Relaxed surfaces of MgC2 (P42/mnm)

Miller indices refer to the conventional cell with roughly a = 4.0 Å, c = 5.0 Å. A slab's termination, or an adsorbate's site, needn't be the most stable one. Unless it was free, the lattice is the bulk crystal's, which may come from another functional.

A (001) slab (12 C and 6 Mg atoms), relaxed in r2SCAN with the first 6 atoms held:
18
Lattice="3.9364 0 0 0 3.9364 0 0 0 26.6564" pbc="T T F"
Mg 0 0 12.095
C 1.528 1.528 12.095
C 2.408 2.408 12.095
C 3.496 0.44 14.562
Mg 1.968 1.968 14.562
C 0.44 3.496 14.562
C 1.527 1.527 7.097
C 2.41 2.41 7.097
Mg 0 0 7.305
C 3.496 0.44 9.64
Mg 1.968 1.968 9.574
C 0.44 3.496 9.64
C 1.528 1.528 17.016
C 2.408 2.408 17.016
Mg 0 0 17.083
Mg 1.968 1.968 19.352
C 3.495 0.441 19.559
C 0.441 3.495 19.559
